Relaxed structures: P63mc GaN(10-10) on Pnma Sr2Si(100)

3 cells of GaN(10-10) on 1 of Sr2Si(100), with [0001] along [010]; the film is strained by +0.1% and −1.2% in the plane and +0.3% along its normal. The learned potential PET-MAD placed the film on the substrate, for up to three pairs of terminations. DFT then relaxed up to 6 Å on each side of the interface, with the rest of the substrate held and the rest of the film rigid, and the same atoms of each slab alone.

The strained slab of P63mc GaN(10-10) alone (42 Ga and 42 N atoms), relaxed in r2SCAN+rVV10:
84
Lattice="5.1204 0 0 0 9.5599 0 0 0 30.72" pbc="T T F"
N 4.218 0.565 6.635
N 4.218 3.751 6.635
N 4.218 6.938 6.635
Ga 0.888 0.565 6.884
Ga 0.888 3.751 6.884
Ga 0.888 6.938 6.884
Ga 3.622 2.158 7.443
Ga 3.622 5.345 7.443
Ga 3.622 8.531 7.444
N 1.687 2.158 7.527
N 1.687 5.344 7.527
N 1.687 8.531 7.527
Ga 1.026 2.158 9.419
N 4.218 2.158 9.375
Ga 1.026 5.344 9.419
N 4.218 5.345 9.375
Ga 1.026 8.531 9.419
N 4.218 8.531 9.375
N 1.669 0.565 10.294
Ga 3.616 0.565 10.281
N 1.669 3.751 10.294
Ga 3.616 3.751 10.281
N 1.669 6.938 10.294
Ga 3.616 6.938 10.281
Ga 1.043 0.565 12.135
N 4.221 0.565 12.136
Ga 1.043 3.751 12.135
N 4.221 3.752 12.136
Ga 1.043 6.938 12.135
N 4.221 6.939 12.136
N 1.661 2.159 13.058
Ga 3.604 2.158 13.059
N 1.661 5.346 13.058
Ga 3.604 5.345 13.059
N 1.661 8.532 13.058
Ga 3.604 8.531 13.059
Ga 1.043 2.158 14.9
N 4.221 2.159 14.901
Ga 1.043 5.345 14.9
N 4.221 5.345 14.901
Ga 1.043 8.531 14.9
N 4.221 8.532 14.901
N 1.661 0.566 15.822
Ga 3.604 0.565 15.823
N 1.661 3.752 15.822
Ga 3.604 3.752 15.823
N 1.661 6.939 15.822
Ga 3.604 6.938 15.823
Ga 1.043 0.565 17.665
N 4.221 0.565 17.666
Ga 1.043 3.751 17.665
N 4.221 3.752 17.666
Ga 1.043 6.938 17.665
N 4.221 6.939 17.666
N 1.661 2.159 18.587
Ga 3.604 2.158 18.588
N 1.661 5.346 18.587
Ga 3.604 5.345 18.588
N 1.661 8.532 18.587
Ga 3.604 8.531 18.588
Ga 1.054 2.157 20.438
N 4.228 2.157 20.43
Ga 1.054 5.344 20.438
N 4.228 5.344 20.43
Ga 1.054 8.53 20.438
N 4.228 8.531 20.43
N 1.653 0.564 21.349
Ga 3.584 0.565 21.299
N 1.653 3.75 21.349
Ga 3.584 3.751 21.299
N 1.653 6.937 21.349
Ga 3.584 6.938 21.299
N 4.243 0.564 23.196
N 4.243 3.75 23.196
N 4.243 6.937 23.196
Ga 1.056 0.563 23.272
Ga 1.056 3.749 23.272
Ga 1.056 6.936 23.272
Ga 3.439 2.157 23.824
Ga 3.439 5.343 23.824
Ga 3.439 8.53 23.824
N 1.65 2.156 24.09
N 1.65 5.342 24.09
N 1.65 8.529 24.09
